Relaxed surfaces of VReSi4 (C2/m)

Miller indices refer to the conventional cell with roughly a = 8.3 Å, b = 3.1 Å, c = 6.3 Å, beta = 112.4°. A slab's termination, or an adsorbate's site, needn't be the most stable one. Unless it was free, the lattice is the bulk crystal's, which may come from another functional.

A (11-2) slab (5 Re, 20 Si and 5 V atoms), relaxed in r2SCAN:
30
Lattice="4.4225 0 0 0.0542 7.6994 0 0 0 23.5523" pbc="T T F"
Si 3.334 0.555 7.293
Si 3.308 3.225 7.287
Si 1.158 4.446 7.262
Si 1.092 7.048 7.278
V 1.1 1.897 7.374
Re 3.346 5.733 7.509
Si 2.206 1.246 9.481
Si 4.436 2.513 9.497
V 0.008 0.004 9.565
Re 2.211 3.812 9.585
Si 4.442 5.158 9.586
Si 2.263 6.432 9.565
Si 3.328 0.617 11.735
Si 1.15 7.045 11.744
Re 1.123 1.935 11.776
Si 3.34 3.252 11.817
Si 1.149 4.524 11.808
V 3.361 5.784 11.776
Re 0.034 0.058 13.967
V 2.237 3.866 13.987
Si 0.037 5.137 13.987
Si 2.28 6.411 13.966
Si 2.232 1.356 14.055
Si 0.039 2.624 14.071
Re 3.376 5.836 16.043
V 1.145 1.973 16.178
Si 3.359 0.644 16.265
Si 3.333 3.314 16.26
Si 1.207 4.521 16.274
Si 1.141 7.123 16.29

A (001) slab (3 Re, 12 Si and 3 V atoms), relaxed in r2SCAN with the first 8 atoms held:
18
Lattice="3.1416 0 0 -1.5708 4.1342 0 0 0 31.123" pbc="T T F"
Si 1.571 2.974 12.168
Si 1.571 0.647 13.117
V 0 2.402 14.046
Si 0 0.022 14.974
Si 1.571 1.829 15.924
Re 0 3.603 16.965
Si 0 1.242 18.006
Si 1.571 3.049 18.955
Si 0 2.499 7.354
V 0 0.085 8.282
Si 1.571 1.795 9.095
Si 0 3.567 10.109
Re 0 1.205 11.151
V 1.571 0.672 19.858
Si 0 2.44 20.858
Si 0 0.119 21.811
Re 1.571 1.875 22.741
Si 0 3.599 23.723

A (10-1) slab (5 Re, 20 Si and 5 V atoms), relaxed in r2SCAN:
30
Lattice="3.1416 0 0 0 8.2761 0 0 0 28.2647" pbc="T T F"
Si 1.571 1.721 7.438
Si 0 5.762 7.371
V 0 8.229 8.325
Re 1.571 4.092 8.405
Si 1.571 6.524 9.176
Si 0 2.323 9.272
Si 1.571 0.582 10.194
Si 0 4.664 10.241
V 1.571 2.915 11.246
Re 0 7.062 11.224
Si 0 1.186 12.145
Si 1.571 5.266 12.21
Si 0 3.52 13.124
Si 1.571 7.593 13.188
Re 1.571 1.723 14.132
V 0 5.861 14.132
Si 1.571 4.129 15.076
Si 0 8.203 15.141
Si 0 2.261 16.12
Si 1.571 6.456 16.054
V 1.571 0.531 17.019
Re 0 4.661 17.04
Si 0 7.059 18.024
Si 1.571 2.864 18.071
Si 0 1.123 18.992
Si 1.571 5.199 19.089
V 0 3.493 19.94
Re 1.571 7.63 19.859
Si 1.571 1.725 20.827
Si 0 5.96 20.893

A (110) slab (5 Re, 20 Si and 5 V atoms), relaxed in r2SCAN:
30
Lattice="4.4225 0 0 -2.1775 5.8995 0 0 0 28.144" pbc="T T F"
Si 0.953 1.311 7.355
Si 2.139 4.283 7.422
V 3.243 0.456 8.293
Re -0.048 3.393 8.388
Si 2.191 2.483 9.207
Si -1.096 5.544 9.181
Si -0.039 1.67 10.184
Si 1.085 4.685 10.177
V 2.177 0.851 11.182
Re -1.131 3.808 11.205
Si 4.396 0.046 12.127
Si 1.087 2.908 12.142
Si 3.274 2.082 13.1
Si -0.014 5.121 13.091
V 1.075 1.274 14.072
Re 2.198 4.224 14.072
Si 3.298 0.466 15.044
Si -0.013 3.326 15.053
Si 2.177 2.502 16.017
Si -1.115 5.539 16.002
Re 1.104 4.64 16.939
V -0.027 1.697 16.962
Si 2.189 0.877 17.96
Si -1.112 3.762 17.967
Si 4.382 0.065 18.937
Si 1.069 2.904 18.963
Re 0.021 5.054 19.756
V 3.33 2.092 19.851
Si 2.256 4.164 20.722
Si 1.197 1.237 20.789
